Relaxed surfaces of MnCo2Al4 (R-3m)

Miller indices refer to the conventional cell with roughly a = 4.1 Å, c = 19.5 Å. A slab's termination, or an adsorbate's site, needn't be the most stable one. Unless it was free, the lattice is the bulk crystal's, which may come from another functional.

A (0001) slab (8 Al, 4 Co and 2 Mn atoms), relaxed in r2SCAN:
14
Lattice="4.0724 0 0 -2.0362 3.5268 0 0 0 25.8586" pbc="T T F"
Al 0 2.351 7.241
Co 0 0 8.236
Al 2.036 1.176 8.559
Mn 0 2.351 9.744
Al 0 0 10.792
Co 2.036 1.176 11.142
Al 0 2.351 12.279
Al 2.036 1.176 13.58
Co 0 2.351 14.716
Al 0 0 15.067
Mn 2.036 1.176 16.114
Al 0 2.351 17.3
Co 0 0 17.623
Al 2.036 1.176 18.617

A (11-20) slab (48 Al, 24 Co and 12 Mn atoms), relaxed in r2SCAN:
84
Lattice="7.0536 0 0 -2.3512 12.8981 0 0 0 24.461" pbc="T T F"
Al 4.706 1.197 7.005
Al 4.698 5.252 7.005
Al 0.004 7.646 7.005
Al -0.004 11.702 7.005
Mn 0 0 7.138
Al 0.002 2.618 7.143
Al 2.349 3.831 7.143
Mn 2.351 6.449 7.138
Al 2.353 9.067 7.143
Al 4.701 10.28 7.143
Co 2.323 1.309 7.199
Co 0.028 5.14 7.199
Co 4.674 7.758 7.199
Co 2.379 11.589 7.199
Mn 3.527 0 9.083
Co 5.865 1.469 9.147
Co 3.54 4.981 9.147
Mn -1.176 6.449 9.083
Co 1.163 7.918 9.147
Co -1.163 11.43 9.147
Al 1.159 1.088 9.223
Al 3.537 2.553 9.187
Al 5.868 3.896 9.187
Al 1.192 5.361 9.223
Al 3.51 7.537 9.223
Al -1.165 9.002 9.187
Al 1.165 10.345 9.187
Al 3.543 11.81 9.223
Mn 0 0 11.244
Al 4.693 1.066 11.179
Co 2.342 1.462 11.234
Al -0.002 2.561 11.222
Al 2.353 3.888 11.222
Co 0.009 4.987 11.234
Al 4.712 5.383 11.179
Mn 2.351 6.449 11.244
Al -0.009 7.515 11.179
Co 4.693 7.911 11.234
Al 2.349 9.01 11.222
Al 4.705 10.337 11.222
Co 2.361 11.436 11.234
Al 0.009 11.832 11.179
Mn 3.527 0 13.216
Co 5.869 1.462 13.227
Al 3.525 2.561 13.239
Al 5.88 3.888 13.239
Co 3.536 4.987 13.227
Mn -1.176 6.449 13.216
Co 1.166 7.911 13.227
Al -1.178 9.01 13.239
Al 1.178 10.337 13.239
Co -1.166 11.436 13.227
Al 1.166 1.066 13.282
Al 1.185 5.383 13.282
Al 3.517 7.515 13.282
Al 3.536 11.832 13.282
Al 4.686 1.088 15.238
Al 4.719 5.361 15.238
Al -0.016 7.537 15.238
Al 0.016 11.81 15.238
Co 2.338 1.469 15.314
Al 0.01 2.553 15.274
Al 2.341 3.896 15.274
Co 0.013 4.981 15.314
Co 4.69 7.918 15.314
Al 2.361 9.002 15.274
Al 4.692 10.345 15.274
Co 2.364 11.43 15.314
Mn 0 0 15.378
Mn 2.351 6.449 15.378
Mn 3.527 0 17.323
Co 5.85 1.309 17.262
Al 3.529 2.618 17.318
Al 5.876 3.831 17.318
Co 3.555 5.14 17.262
Mn -1.176 6.449 17.323
Co 1.148 7.758 17.262
Al -1.174 9.067 17.318
Al 1.174 10.28 17.318
Co -1.148 11.589 17.262
Al 1.18 1.197 17.456
Al 1.171 5.252 17.456
Al 3.531 7.646 17.456
Al 3.523 11.702 17.456

A (01-15) slab (32 Al, 16 Co and 8 Mn atoms), relaxed in r2SCAN:
56
Lattice="4.0724 0 0 0 17.4518 0 0 0 23.8574" pbc="T T F"
Al 0 0.193 7.348
Al 2.036 8.919 7.348
Co 0 7.428 7.396
Co 2.036 16.154 7.396
Al 2.036 6.251 7.698
Al 0 14.977 7.698
Al 2.036 3.086 8.016
Mn 0 4.684 8.033
Al 0 11.812 8.016
Mn 2.036 13.41 8.033
Co 0 2.162 8.808
Co 2.036 10.888 8.808
Al 2.036 0.511 8.951
Al 0 9.237 8.951
Al 0 6.651 9.686
Al 2.036 15.377 9.686
Co 2.036 5.002 9.817
Co 0 13.728 9.817
Al 0 4.015 10.547
Al 2.036 12.741 10.547
Mn 2.036 2.425 10.601
Mn 0 11.151 10.601
Al 0 0.81 10.804
Al 2.036 9.536 10.804
Co 0 8.417 11.365
Co 2.036 17.143 11.365
Al 2.036 6.827 11.457
Al 0 15.553 11.457
Al 2.036 4.275 12.4
Al 0 13.001 12.4
Co 0 2.685 12.493
Co 2.036 11.411 12.493
Al 2.036 1.566 13.053
Al 0 10.291 13.053
Al 0 7.087 13.31
Mn 2.036 8.676 13.256
Al 2.036 15.813 13.31
Mn 0 17.402 13.256
Co 2.036 6.099 14.041
Co 0 14.825 14.041
Al 0 4.451 14.171
Al 2.036 13.177 14.171
Al 0 1.865 14.907
Al 2.036 10.591 14.907
Co 2.036 0.214 15.049
Co 0 8.94 15.049
Mn 0 6.418 15.825
Al 2.036 8.016 15.842
Mn 2.036 15.143 15.825
Al 0 16.742 15.842
Al 2.036 4.851 16.159
Al 0 13.576 16.159
Al 2.036 2.183 16.509
Co 0 3.673 16.462
Al 0 10.909 16.509
Co 2.036 12.399 16.462

A (01-12) slab (32 Al, 16 Co and 8 Mn atoms), relaxed in r2SCAN:
56
Lattice="4.0724 0 0 0 13.7286 0 0 0 27.5338" pbc="T T F"
Mn 2.036 5.646 7.256
Al 0 4.091 7.796
Al 0 11.024 7.915
Al 2.036 8.128 8.01
Al 2.036 1.176 8.175
Co 0 6.565 8.604
Co 2.036 3.481 8.849
Co 0 13.46 8.796
Co 2.036 10.315 8.888
Al 0 2.052 9.597
Al 0 8.874 9.588
Al 2.036 12.654 9.648
Al 2.036 5.934 9.779
Mn 0 4.473 10.395
Mn 0 11.308 10.469
Al 2.036 3.059 11.192
Al 2.036 9.881 11.196
Al 0 13.702 11.331
Al 0 6.85 11.382
Co 2.036 12.277 12.045
Co 2.036 5.429 12.067
Co 0 2.262 12.154
Co 0 9.15 12.181
Al 2.036 0.83 12.877
Al 2.036 7.704 12.908
Al 0 4.641 13.006
Al 0 11.543 13.043
Mn 2.036 3.237 13.768
Mn 2.036 10.108 13.765
Al 0 1.801 14.49
Al 0 8.704 14.528
Al 2.036 5.64 14.625
Al 2.036 12.515 14.656
Co 0 4.195 15.352
Co 0 11.082 15.379
Co 2.036 1.068 15.489
Co 2.036 7.915 15.467
Al 0 6.495 16.151
Al 0 13.372 16.202
Al 2.036 3.464 16.338
Al 2.036 10.286 16.342
Mn 0 2.037 17.065
Mn 0 8.872 17.138
Al 2.036 7.411 17.755
Al 2.036 0.691 17.886
Al 0 4.471 17.946
Al 0 11.292 17.937
Co 2.036 3.03 18.646
Co 2.036 9.863 18.684
Co 0 13.613 18.738
Co 0 6.78 18.93
Al 2.036 12.168 19.359
Al 2.036 5.217 19.524
Al 0 2.321 19.619
Al 0 9.254 19.738
Mn 2.036 7.699 20.277
